Relaxed structures from a DFT study of C on S's site in free-standing monolayer 1T-SnS2

They can include metastable forms and reference structures, such as a clean host or a free molecule. Learned potentials proposed many of the starting structures, and made any amorphous part.

A slab (CS71Sn36, charge +2), relaxed in r2SCAN+rVV10:
108
Lattice="21.931 0 0 -10.9655 18.9928 0 0 0 19" pbc="T T F"
S 19.859 0.871 7.742
S 18.099 4.316 7.696
S 2.189 1.196 7.777
S 16.341 1.026 7.944
S 0.127 3.285 7.92
S 10.954 16.932 7.903
S 14.54 4.235 7.965
S 12.759 7.406 8.028
S 16.42 7.43 7.953
S -3.642 10.549 8.037
S 10.945 10.559 8.045
S 14.605 10.576 8.014
S -5.468 13.719 8.029
S 9.118 13.709 8.017
S 12.782 13.743 7.989
S 7.235 16.788 7.983
S -7.266 16.897 7.985
S 12.754 1.046 8.068
S 5.588 1.117 8.148
S 9.158 1.064 8.131
S 10.941 4.231 8.093
S -1.739 7.359 8.059
S 9.117 7.39 8.124
S 0.031 10.499 8.142
S 7.291 10.532 8.114
S -1.807 13.697 8.089
S 1.824 13.674 8.124
S 5.446 13.66 8.093
S 3.624 16.843 8.07
S -3.62 16.894 8.082
S 0.002 16.869 8.106
S 7.315 4.242 8.187
S 5.466 7.354 8.21
S 3.637 10.479 8.166
S 1.808 7.241 8.266
S 3.608 4.173 8.403
C 0.945 1.947 8.847
Sn 19.8 3.104 8.902
Sn 21.794 0.001 9.29
Sn 16.349 3.155 9.355
Sn 14.6 6.353 9.443
Sn 18.241 6.357 9.354
Sn 9.116 15.826 9.433
Sn -9.132 15.868 9.412
Sn 7.201 18.923 9.367
Sn 12.776 3.167 9.523
Sn -1.862 9.528 9.539
Sn 12.788 9.522 9.496
Sn 16.425 9.52 9.472
Sn -7.32 12.689 9.478
Sn -3.663 12.67 9.523
Sn 7.31 12.663 9.546
Sn 10.967 12.687 9.478
Sn -5.463 15.82 9.497
Sn 5.448 15.787 9.53
Sn -7.243 18.972 9.459
Sn 3.606 18.973 9.503
Sn 9.188 3.166 9.614
Sn 10.978 6.35 9.556
Sn 5.505 9.502 9.633
Sn 9.153 9.517 9.564
Sn 3.647 12.643 9.602
Sn -0.007 12.657 9.591
Sn -1.821 15.813 9.561
Sn 1.815 15.808 9.572
Sn -3.604 18.974 9.597
Sn 0.004 18.982 9.579
Sn 5.62 3.156 9.711
Sn 7.357 6.346 9.659
Sn 1.833 9.505 9.663
Sn 3.73 6.343 9.752
Sn -0.029 6.467 9.755
Sn 2.151 3.206 10.169
S 18.36 2.152 10.706
S -1.797 5.012 10.674
S 16.498 5.243 10.829
S -9.217 18.091 10.795
S 14.665 2.124 10.942
S -3.662 8.376 10.926
S 14.637 8.438 10.938
S -7.345 14.82 10.929
S 10.968 14.861 10.896
S 5.482 17.958 10.947
S 9.116 18.039 10.856
S 12.845 5.288 10.974
S 10.998 8.469 11.008
S -5.498 11.607 10.959
S -1.859 11.595 11.024
S 12.794 11.646 10.951
S 9.162 11.653 10.996
S -3.671 14.762 11
S -0.007 14.759 11.049
S 3.654 14.77 11.043
S 7.332 14.811 10.976
S -5.501 17.911 10.991
S 1.84 17.933 11.028
S 7.413 2.086 11.124
S 11.022 2.11 11.051
S 9.196 5.286 11.08
S 3.644 8.445 11.15
S -0.059 8.484 11.148
S 7.339 8.468 11.089
S 1.815 11.604 11.091
S 5.492 11.62 11.064
S -1.81 17.911 11.057
S 5.543 5.268 11.188
S 3.889 1.944 11.263
S 1.725 5.313 11.304

A slab (CS71Sn36, charge +2), relaxed in r2SCAN+rVV10:
108
Lattice="21.931 0 0 -10.9655 18.9928 0 0 0 19" pbc="T T F"
S 0 4.49 7.402
S 10.966 16.654 8.141
S 1.824 0.997 8.257
S 20.107 0.998 8.258
S 3.692 4.309 8.295
S 18.238 4.31 8.294
S -7.293 16.834 8.331
S 7.292 16.834 8.329
S 5.473 1.072 8.368
S 9.134 1.066 8.423
S 12.796 1.066 8.423
S 16.458 1.073 8.367
S 7.314 4.236 8.397
S 10.965 4.223 8.419
S 14.617 4.236 8.396
S 5.454 7.407 8.439
S 9.131 7.379 8.419
S 12.8 7.379 8.419
S 16.476 7.408 8.439
S 7.293 10.527 8.429
S 10.965 10.51 8.403
S 14.637 10.527 8.429
S 9.117 13.636 8.356
S 12.814 13.636 8.356
S -5.47 13.697 8.423
S 5.469 13.697 8.422
S -3.653 16.889 8.417
S 0 16.894 8.444
S 3.652 16.889 8.415
S -3.635 10.555 8.479
S 0 10.566 8.536
S 3.634 10.555 8.478
S -1.821 13.726 8.469
S 1.82 13.726 8.469
S -1.733 7.398 8.57
S 1.733 7.398 8.57
C 0 3.705 8.795
Sn 10.965 18.71 9.419
Sn 1.984 3.212 9.639
Sn 19.946 3.213 9.639
Sn 5.508 3.172 9.827
Sn 16.422 3.172 9.826
Sn 10.965 12.615 9.843
Sn 9.112 15.74 9.768
Sn 12.818 15.74 9.769
Sn -7.309 18.943 9.769
Sn 7.309 18.943 9.768
Sn 7.309 0.001 9.873
Sn 10.965 0.01 9.901
Sn 14.621 0.001 9.872
Sn 9.142 3.169 9.885
Sn 12.789 3.169 9.885
Sn 7.313 6.337 9.883
Sn 10.965 6.326 9.888
Sn 14.618 6.337 9.884
Sn -3.662 6.386 9.917
Sn 3.661 6.386 9.917
Sn -5.49 9.512 9.927
Sn 5.49 9.512 9.927
Sn 9.137 9.48 9.89
Sn 12.793 9.48 9.891
Sn 7.304 12.635 9.881
Sn 14.626 12.635 9.882
Sn -3.661 12.691 9.929
Sn 3.66 12.691 9.928
Sn -5.477 15.817 9.864
Sn -1.828 15.848 9.915
Sn 1.828 15.848 9.914
Sn 5.477 15.817 9.862
Sn -1.851 9.582 10.001
Sn 1.85 9.582 10.001
Sn 0 12.711 9.964
Sn 0 6.586 10.258
S -9.241 17.967 11.139
S 9.24 17.967 11.138
S 3.528 2.099 11.234
S 18.403 2.099 11.234
S 10.965 14.78 11.245
S 7.261 2.113 11.334
S 14.669 2.112 11.334
S -1.804 5.214 11.329
S 1.804 5.214 11.329
S 5.447 5.243 11.33
S 16.483 5.243 11.33
S 9.144 11.602 11.341
S 12.786 11.602 11.342
S -7.338 14.788 11.315
S 7.337 14.788 11.314
S -5.539 17.958 11.306
S 5.539 17.957 11.305
S 10.965 2.117 11.362
S 9.123 5.267 11.353
S 12.807 5.267 11.353
S -3.66 8.448 11.422
S 3.66 8.448 11.421
S 7.307 8.424 11.37
S 10.965 8.427 11.357
S 14.624 8.424 11.37
S -5.493 11.621 11.386
S 5.493 11.621 11.385
S -1.847 11.672 11.442
S 1.846 11.672 11.442
S -3.678 14.809 11.376
S 0 14.819 11.405
S 3.678 14.809 11.374
S -1.846 17.963 11.367
S 1.846 17.963 11.366
S 0 8.614 11.598

A slab (CS71Sn36, charge +2), relaxed in r2SCAN+rVV10:
108
Lattice="21.931 0 0 -10.9655 18.9928 0 0 0 19" pbc="T T F"
S 19.863 0.869 7.741
S 18.103 4.312 7.688
S 2.191 1.197 7.792
S 16.343 1.024 7.932
S 0.13 3.286 7.929
S 14.54 4.231 7.95
S 16.421 7.426 7.937
S 10.956 16.934 7.902
S 12.757 7.402 8.011
S -3.641 10.546 8.019
S 10.943 10.557 8.028
S 14.605 10.574 7.994
S -5.469 13.72 8.014
S 9.118 13.709 8.005
S 12.781 13.744 7.977
S 7.237 16.787 7.973
S -7.267 16.901 7.985
S 12.752 1.044 8.053
S 9.153 1.063 8.126
S 10.936 4.227 8.082
S -1.735 7.353 8.051
S 9.112 7.385 8.115
S 0.033 10.494 8.128
S 7.288 10.528 8.102
S -1.807 13.696 8.071
S 1.825 13.671 8.106
S 5.447 13.656 8.078
S 3.624 16.841 8.053
S -3.623 16.896 8.075
S 0 16.868 8.09
S 5.584 1.117 8.158
S 7.31 4.239 8.19
S 5.464 7.347 8.21
S 3.637 10.473 8.156
S 1.81 7.235 8.267
S 3.606 4.168 8.416
C 0.944 1.946 8.859
Sn 19.799 3.102 8.901
Sn 21.794 0 9.294
Sn 16.348 3.153 9.343
Sn 18.24 6.355 9.343
Sn 14.6 6.35 9.425
Sn 9.115 15.824 9.426
Sn -9.132 15.866 9.407
Sn 7.201 18.921 9.36
Sn 12.776 3.165 9.508
Sn 10.977 6.347 9.543
Sn -1.862 9.526 9.524
Sn 12.787 9.52 9.476
Sn 16.425 9.517 9.453
Sn -7.321 12.686 9.461
Sn -3.663 12.668 9.503
Sn 7.31 12.661 9.532
Sn 10.967 12.684 9.464
Sn -5.464 15.818 9.49
Sn -1.822 15.81 9.546
Sn 5.447 15.783 9.515
Sn -7.244 18.97 9.471
Sn 3.605 18.97 9.487
Sn 9.188 3.164 9.61
Sn 5.505 9.5 9.625
Sn 9.153 9.514 9.55
Sn 3.646 12.64 9.586
Sn -0.007 12.654 9.572
Sn 1.814 15.805 9.553
Sn -3.605 18.971 9.598
Sn 0.003 18.98 9.566
Sn 5.621 3.154 9.722
Sn 7.357 6.344 9.658
Sn 1.832 9.502 9.655
Sn 3.73 6.341 9.758
Sn -0.03 6.464 9.754
Sn 2.151 3.205 10.185
S 18.356 2.149 10.701
S -1.801 5.012 10.672
S 16.496 5.241 10.815
S -9.219 18.083 10.801
S 14.664 2.121 10.928
S -3.665 8.376 10.91
S 14.636 8.436 10.918
S -5.498 11.604 10.94
S 12.795 11.642 10.934
S -7.344 14.813 10.919
S 10.967 14.854 10.887
S 5.479 17.954 10.934
S 9.113 18.035 10.853
S 11.026 2.107 11.04
S 12.846 5.286 10.958
S 10.999 8.468 10.991
S -1.861 11.594 11.006
S 9.162 11.65 10.981
S -3.67 14.757 10.986
S -0.007 14.756 11.031
S 3.652 14.768 11.025
S 7.329 14.807 10.963
S -5.498 17.904 10.993
S -1.806 17.906 11.048
S 1.84 17.929 11.012
S 7.419 2.083 11.127
S 9.201 5.285 11.074
S 3.643 8.447 11.147
S -0.062 8.486 11.14
S 7.341 8.469 11.081
S 1.813 11.605 11.077
S 5.492 11.62 11.051
S 5.545 5.268 11.195
S 3.89 1.941 11.276
S 1.721 5.316 11.312

A slab (CS71Sn36), relaxed in r2SCAN+rVV10:
108
Lattice="21.931 0 0 -10.9655 18.9928 0 0 0 19" pbc="T T F"
S 10.965 16.966 7.845
S 2.146 1.143 7.881
S 19.785 1.142 7.879
S 9.133 13.755 7.997
S 12.798 13.755 7.996
S -7.234 16.864 7.974
S 7.233 16.863 7.973
S 5.599 1.093 8.118
S 9.167 1.058 8.142
S 12.763 1.058 8.141
S 16.332 1.093 8.115
S 0.001 3.831 8.136
S 10.965 4.23 8.149
S -1.846 7.276 8.122
S 1.847 7.276 8.123
S 5.499 7.365 8.147
S 9.143 7.394 8.13
S 12.787 7.394 8.129
S 16.431 7.365 8.144
S -3.646 10.499 8.095
S 0 10.488 8.087
S 3.646 10.499 8.097
S 7.312 10.557 8.082
S 10.965 10.566 8.062
S 14.618 10.557 8.08
S -5.454 13.69 8.054
S -1.817 13.681 8.086
S 1.817 13.68 8.086
S 5.454 13.689 8.054
S -3.615 16.877 8.086
S 0 16.871 8.113
S 3.614 16.876 8.085
S 3.688 4.188 8.238
S 7.342 4.233 8.162
S 14.588 4.233 8.16
S 18.243 4.188 8.235
Sn 0 0.309 9.011
Sn -9.161 15.943 9.388
Sn 9.161 15.943 9.388
Sn -7.257 18.961 9.437
Sn 7.257 18.961 9.434
C -0.001 2.582 9.538
Sn 0 6.158 9.544
Sn -3.647 12.628 9.545
Sn 3.646 12.628 9.546
Sn -7.326 12.707 9.505
Sn 7.326 12.707 9.506
Sn 10.965 12.729 9.464
Sn -5.466 15.807 9.506
Sn 5.465 15.807 9.506
Sn 9.164 3.167 9.623
Sn 12.766 3.167 9.621
Sn 16.356 3.16 9.65
Sn 3.687 6.327 9.644
Sn 18.244 6.327 9.641
Sn 7.335 6.35 9.624
Sn 10.965 6.357 9.606
Sn 14.596 6.35 9.622
Sn -1.815 9.428 9.559
Sn 1.815 9.428 9.56
Sn 5.497 9.507 9.57
Sn 9.146 9.536 9.554
Sn 12.784 9.536 9.553
Sn 16.434 9.507 9.567
Sn 0 12.614 9.552
Sn -1.82 15.794 9.56
Sn 1.82 15.794 9.56
Sn -3.62 18.973 9.589
Sn 0 18.977 9.603
Sn 3.619 18.973 9.587
Sn 5.575 3.16 9.653
Sn 2.076 3.085 9.832
Sn 19.854 3.085 9.83
S -9.251 18.137 10.754
S 9.25 18.137 10.753
S -7.363 14.849 10.927
S 7.363 14.849 10.927
S 10.965 14.893 10.87
S -0.001 8.331 10.998
S 7.33 8.486 11.05
S 10.966 8.495 11.038
S 14.602 8.485 11.048
S -5.506 11.635 11.002
S -1.823 11.557 11.013
S 1.822 11.558 11.014
S 5.506 11.636 11.004
S 9.157 11.681 10.972
S 12.774 11.681 10.972
S -3.66 14.743 11.003
S 0 14.729 11.023
S 3.659 14.744 11.003
S -5.491 17.904 10.981
S 5.49 17.904 10.979
S 7.371 2.09 11.1
S 10.966 2.099 11.091
S 14.561 2.09 11.098
S -1.852 5.265 11.114
S 1.851 5.265 11.115
S 5.525 5.282 11.112
S 9.157 5.295 11.085
S 12.774 5.295 11.083
S 16.405 5.281 11.108
S -3.669 8.451 11.052
S 3.668 8.451 11.054
S -1.821 17.899 11.056
S 1.821 17.899 11.055
S 3.824 1.983 11.155
S 18.107 1.983 11.153

A slab (CS71Sn36), relaxed in r2SCAN+rVV10:
108
Lattice="21.931 0 0 -10.9655 18.9928 0 0 0 19" pbc="T T F"
S 1.874 1.024 7.974
S 20.048 1.021 7.985
S -0.002 4.282 7.974
S 5.499 1.059 8.056
S 9.144 1.055 8.078
S 12.793 1.055 8.089
S 16.431 1.059 8.076
S 3.658 4.224 8.055
S 7.311 4.223 8.073
S 10.969 4.221 8.083
S 14.623 4.221 8.088
S 18.271 4.222 8.069
S -1.843 7.399 8.066
S 1.84 7.401 8.061
S 5.484 7.389 8.077
S 9.14 7.389 8.081
S 12.795 7.387 8.086
S 16.448 7.385 8.086
S -3.658 10.554 8.086
S -0.001 10.557 8.079
S 3.658 10.557 8.087
S 7.311 10.556 8.09
S 10.966 10.554 8.089
S 14.621 10.552 8.089
S -5.483 13.713 8.085
S -1.827 13.716 8.085
S 1.829 13.718 8.091
S 5.482 13.716 8.096
S 9.138 13.718 8.094
S 12.79 13.716 8.088
S -7.309 16.863 8.064
S -3.651 16.878 8.074
S 0.003 16.882 8.086
S 3.653 16.88 8.09
S 7.305 16.864 8.08
S 10.962 16.877 8.073
Sn -0.001 -0.001 9.501
Sn 3.652 0.003 9.493
Sn 7.31 -0.001 9.535
Sn 18.279 0.002 9.511
Sn -1.826 3.164 9.497
Sn 1.827 3.167 9.487
Sn 5.479 3.162 9.531
Sn 9.137 3.166 9.543
Sn -3.65 6.329 9.546
Sn 0 6.328 9.496
Sn 3.651 6.33 9.536
Sn 7.309 6.33 9.541
Sn 10.966 6.331 9.547
Sn -1.827 9.498 9.545
Sn 1.826 9.498 9.543
Sn -9.137 15.832 9.547
Sn -5.481 15.828 9.541
Sn -1.828 15.828 9.547
Sn 10.965 0 9.551
Sn 14.62 -0.001 9.554
Sn 12.794 3.165 9.553
Sn 16.452 3.162 9.55
Sn 14.623 6.33 9.552
Sn -5.482 9.496 9.553
Sn 5.482 9.496 9.551
Sn 9.138 9.497 9.551
Sn 12.793 9.497 9.552
Sn -7.311 12.664 9.554
Sn -3.655 12.662 9.552
Sn 0 12.662 9.551
Sn 3.655 12.662 9.559
Sn 7.31 12.664 9.561
Sn 10.965 12.664 9.556
Sn 1.827 15.828 9.556
Sn 5.481 15.828 9.559
Sn 9.136 15.833 9.557
C 0.003 2.112 10.191
S 3.632 2.099 10.974
S 7.303 2.111 11.002
S 10.962 2.112 11.015
S 14.625 2.113 11.019
S 18.302 2.1 10.992
S -1.802 5.261 10.984
S 1.806 5.261 10.977
S 5.474 5.27 11
S 9.134 5.275 11.009
S 12.793 5.276 11.016
S 16.457 5.272 11.014
S -3.651 8.436 11.014
S 0.001 8.427 10.993
S 3.652 8.433 11.009
S 7.309 8.437 11.013
S 10.965 8.44 11.016
S 14.622 8.44 11.018
S -5.483 11.607 11.019
S -1.827 11.605 11.016
S 1.825 11.603 11.018
S 5.482 11.603 11.023
S 9.139 11.606 11.022
S 12.794 11.608 11.02
S -7.311 14.779 11.013
S -3.657 14.776 11.013
S -0.003 14.772 11.018
S 3.654 14.773 11.025
S 7.313 14.776 11.026
S 10.968 14.782 11.018
S -5.494 17.947 10.988
S -1.833 17.94 11.011
S 1.826 17.939 11.021
S 5.493 17.946 11.007
S -9.135 17.967 10.984
S 9.141 17.967 10.995

A slab (CS71Sn36, net moment 2 μB), relaxed in r2SCAN+rVV10:
108
Lattice="21.931 0 0 -10.9655 18.9928 0 0 0 19" pbc="T T F"
S 0.001 4.32 7.925
S 1.864 1.009 8.039
S 20.069 1.008 8.036
S 5.489 1.05 8.121
S 16.442 1.05 8.117
S 9.138 1.056 8.136
S 12.793 1.056 8.134
S 3.655 4.223 8.067
S 7.303 4.216 8.121
S 10.965 4.217 8.129
S 14.627 4.216 8.118
S 18.276 4.223 8.063
S -1.848 7.422 8.063
S 1.85 7.422 8.064
S 5.486 7.387 8.105
S 9.138 7.383 8.122
S 12.792 7.383 8.12
S 16.445 7.388 8.102
S -3.662 10.566 8.113
S 0 10.571 8.102
S 3.663 10.565 8.114
S 7.312 10.553 8.124
S 10.965 10.552 8.128
S 14.619 10.553 8.122
S -5.485 13.722 8.131
S -1.83 13.726 8.126
S 1.83 13.726 8.126
S 5.485 13.721 8.131
S 9.142 13.721 8.139
S 12.79 13.722 8.139
S -7.314 16.874 8.132
S -3.656 16.885 8.133
S 0 16.889 8.133
S 3.656 16.884 8.131
S 7.314 16.872 8.13
S 10.966 16.899 8.16
Sn -1.765 3.17 9.43
Sn 1.765 3.171 9.433
Sn -3.642 6.326 9.543
Sn 0 6.348 9.473
Sn 3.643 6.326 9.546
Sn 3.646 0.006 9.581
Sn 7.306 0.002 9.6
Sn 10.966 0.003 9.602
Sn 14.625 0.002 9.597
Sn 18.285 0.006 9.576
Sn 5.457 3.161 9.576
Sn 9.131 3.166 9.595
Sn 12.801 3.166 9.593
Sn 16.474 3.161 9.571
Sn 7.304 6.327 9.58
Sn 10.966 6.328 9.588
Sn 14.628 6.327 9.577
Sn -5.479 9.493 9.578
Sn -1.827 9.506 9.561
Sn 1.827 9.505 9.562
Sn 5.479 9.493 9.581
Sn 9.137 9.493 9.589
Sn 12.795 9.493 9.587
Sn -7.309 12.66 9.595
Sn -3.656 12.666 9.59
Sn 0 12.668 9.584
Sn 3.657 12.666 9.591
Sn 7.309 12.66 9.595
Sn 10.966 12.66 9.601
Sn -9.135 15.827 9.615
Sn -5.484 15.832 9.6
Sn -1.829 15.832 9.597
Sn 1.829 15.832 9.597
Sn 5.485 15.831 9.599
Sn 9.136 15.827 9.614
Sn 10.965 18.986 9.636
C 0.001 2.046 10.349
S 3.578 2.129 11.001
S 18.354 2.129 10.997
S -1.78 5.241 10.955
S 1.78 5.243 10.958
S 5.456 5.273 11.031
S 16.476 5.273 11.027
S -3.64 8.423 11.028
S 0 8.424 11
S 3.64 8.424 11.03
S 7.303 8.434 11.049
S 14.629 8.434 11.046
S -1.826 11.603 11.046
S 1.826 11.603 11.046
S 7.287 2.118 11.057
S 10.966 2.116 11.063
S 14.645 2.119 11.054
S 9.131 5.277 11.053
S 12.802 5.277 11.052
S 10.966 8.436 11.054
S -5.477 11.596 11.054
S 5.478 11.597 11.056
S 9.135 11.599 11.06
S 12.796 11.598 11.06
S -7.304 14.763 11.068
S -3.655 14.773 11.062
S 0 14.773 11.059
S 3.655 14.774 11.062
S 7.304 14.763 11.068
S 10.965 14.766 11.075
S -9.115 17.934 11.074
S -5.49 17.947 11.058
S -1.829 17.942 11.066
S 1.83 17.942 11.065
S 5.491 17.948 11.055
S 9.114 17.934 11.072

A slab (CS71Sn36), relaxed in r2SCAN+rVV10:
108
Lattice="21.931 0 0 -10.9655 18.9928 0 0 0 19" pbc="T T F"
S 0.001 4.82 7.725
S 10.966 16.611 8.041
S 1.876 0.898 8.077
S 20.055 0.897 8.078
S 5.493 1.047 8.224
S 16.439 1.047 8.224
S 3.651 4.243 8.157
S 7.311 4.22 8.248
S 14.621 4.22 8.248
S 18.281 4.242 8.158
S -1.903 7.584 8.221
S 1.903 7.584 8.221
S -7.277 16.781 8.223
S 7.277 16.781 8.223
S 9.138 1.052 8.286
S 12.793 1.052 8.286
S 10.966 4.215 8.279
S 5.489 7.41 8.267
S 9.139 7.376 8.289
S 12.793 7.376 8.289
S 16.442 7.41 8.267
S 7.305 10.534 8.314
S 10.966 10.508 8.301
S 14.626 10.534 8.314
S -3.675 10.625 8.323
S 0 10.636 8.323
S 3.675 10.625 8.322
S 9.119 13.626 8.27
S 12.813 13.626 8.27
S -5.48 13.703 8.322
S -1.832 13.749 8.343
S 1.832 13.749 8.343
S 5.48 13.704 8.322
S -3.653 16.879 8.302
S 0 16.893 8.323
S 3.653 16.879 8.301
C 0 3.327 8.51
Sn 10.966 18.731 9.24
Sn 1.894 3.159 9.554
Sn 20.038 3.158 9.554
Sn 0 6.482 9.64
Sn -7.333 18.933 9.625
Sn 7.333 18.933 9.626
Sn 7.293 0.004 9.736
Sn 14.638 0.004 9.736
Sn 5.459 3.168 9.669
Sn 9.127 3.164 9.737
Sn 12.804 3.164 9.737
Sn 16.473 3.168 9.669
Sn 7.293 6.324 9.735
Sn 14.639 6.323 9.735
Sn -3.624 6.386 9.68
Sn 3.625 6.386 9.68
Sn 9.119 15.746 9.677
Sn 12.812 15.746 9.677
Sn 10.966 0.012 9.769
Sn 10.966 6.316 9.752
Sn -5.477 9.505 9.78
Sn 5.477 9.505 9.779
Sn 9.133 9.468 9.774
Sn 12.798 9.468 9.775
Sn -1.846 9.567 9.771
Sn 1.846 9.567 9.771
Sn 7.304 12.632 9.786
Sn 10.966 12.609 9.754
Sn 14.627 12.632 9.787
Sn -3.664 12.685 9.811
Sn 0 12.702 9.806
Sn 3.664 12.685 9.81
Sn -5.486 15.811 9.76
Sn -1.831 15.848 9.794
Sn 1.831 15.848 9.794
Sn 5.486 15.811 9.76
S -9.263 17.951 11.016
S 9.263 17.951 11.016
S 3.564 2.078 11.102
S 18.366 2.078 11.102
S -1.804 5.296 11.055
S 1.804 5.297 11.055
S 5.429 5.256 11.147
S 16.502 5.256 11.148
S 7.257 2.12 11.181
S 10.966 2.123 11.215
S 14.674 2.12 11.181
S 9.121 5.261 11.206
S 12.81 5.261 11.206
S 7.304 8.415 11.23
S 10.966 8.411 11.234
S 14.627 8.415 11.231
S -3.665 8.45 11.225
S 0 8.469 11.202
S 3.665 8.451 11.225
S 9.144 11.58 11.241
S 12.787 11.58 11.241
S -7.341 14.776 11.223
S 7.341 14.776 11.223
S 10.966 14.758 11.157
S -5.543 17.954 11.177
S -1.849 17.968 11.236
S 1.849 17.968 11.236
S 5.543 17.953 11.177
S -5.499 11.61 11.271
S -1.832 11.64 11.275
S 1.832 11.64 11.275
S 5.499 11.61 11.271
S -3.674 14.801 11.264
S 0 14.81 11.272
S 3.674 14.801 11.263

A slab (CS71Sn36, charge +1, net moment 1 μB), relaxed in r2SCAN+rVV10:
108
Lattice="21.931 0 0 -10.9655 18.9928 0 0 0 19" pbc="T T F"
S 0.004 4.706 7.754
S 10.966 16.631 8.01
S 1.862 0.957 8.121
S 20.07 0.957 8.122
S 5.48 1.055 8.234
S 16.452 1.055 8.235
S 3.659 4.236 8.168
S 7.316 4.221 8.241
S 14.615 4.221 8.242
S 18.27 4.237 8.166
S -1.875 7.536 8.222
S 1.876 7.536 8.222
S 9.119 13.631 8.227
S 12.812 13.63 8.227
S -7.285 16.809 8.2
S 7.285 16.809 8.199
S 9.135 1.055 8.279
S 12.796 1.055 8.279
S 10.966 4.213 8.267
S 5.487 7.4 8.251
S 9.139 7.373 8.266
S 12.793 7.373 8.267
S 16.444 7.4 8.252
S 7.305 10.53 8.277
S 10.966 10.507 8.263
S 14.627 10.529 8.278
S -3.67 10.604 8.292
S 0 10.62 8.297
S 3.67 10.604 8.291
S -5.479 13.704 8.284
S -1.831 13.744 8.309
S 1.831 13.744 8.309
S 5.479 13.705 8.283
S -3.655 16.885 8.28
S 0 16.895 8.301
S 3.655 16.885 8.28
C 0 3.432 8.86
Sn 10.967 18.717 9.249
Sn 1.984 3.176 9.622
Sn 19.945 3.175 9.618
Sn 0 6.491 9.639
Sn 9.116 15.737 9.642
Sn 12.815 15.737 9.642
Sn -7.317 18.925 9.63
Sn 7.317 18.923 9.631
Sn 5.497 3.171 9.678
Sn 9.138 3.164 9.732
Sn 12.793 3.164 9.732
Sn 16.433 3.171 9.679
Sn 7.306 6.33 9.722
Sn 10.966 6.319 9.736
Sn 14.626 6.33 9.723
Sn -3.646 6.395 9.689
Sn 3.647 6.395 9.689
Sn 9.136 9.472 9.743
Sn 12.796 9.472 9.743
Sn 7.304 12.631 9.745
Sn 10.966 12.608 9.711
Sn 14.628 12.63 9.745
Sn -5.479 15.806 9.731
Sn 5.479 15.806 9.731
Sn -3.661 18.989 9.733
Sn 3.661 18.989 9.733
Sn 10.965 0.005 9.756
Sn -5.482 9.509 9.753
Sn 5.482 9.509 9.752
Sn -1.842 9.569 9.753
Sn 1.842 9.57 9.752
Sn -3.661 12.683 9.774
Sn 0 12.701 9.776
Sn 3.661 12.683 9.773
Sn -1.829 15.842 9.768
Sn 1.829 15.842 9.768
S 9.251 17.949 11.002
S -9.251 17.95 11.002
S 3.575 2.059 11.143
S 18.357 2.06 11.142
S -1.795 5.311 11.064
S 1.796 5.313 11.065
S 5.438 5.257 11.15
S 10.966 14.763 11.118
S 7.267 2.113 11.185
S 10.965 2.116 11.21
S 14.664 2.113 11.186
S 9.123 5.263 11.196
S 12.808 5.263 11.196
S 16.494 5.256 11.15
S 7.304 8.421 11.206
S 10.965 8.419 11.208
S 14.627 8.421 11.207
S -3.663 8.456 11.209
S 0 8.477 11.196
S 3.664 8.456 11.208
S -5.495 11.613 11.234
S -1.833 11.64 11.246
S 1.833 11.64 11.246
S 5.496 11.613 11.233
S 9.144 11.589 11.202
S 12.787 11.589 11.202
S -7.34 14.776 11.186
S -3.672 14.795 11.233
S 0 14.802 11.245
S 3.672 14.795 11.233
S 7.34 14.776 11.186
S -5.536 17.943 11.17
S 5.536 17.942 11.17
S -1.845 17.957 11.224
S 1.845 17.957 11.224
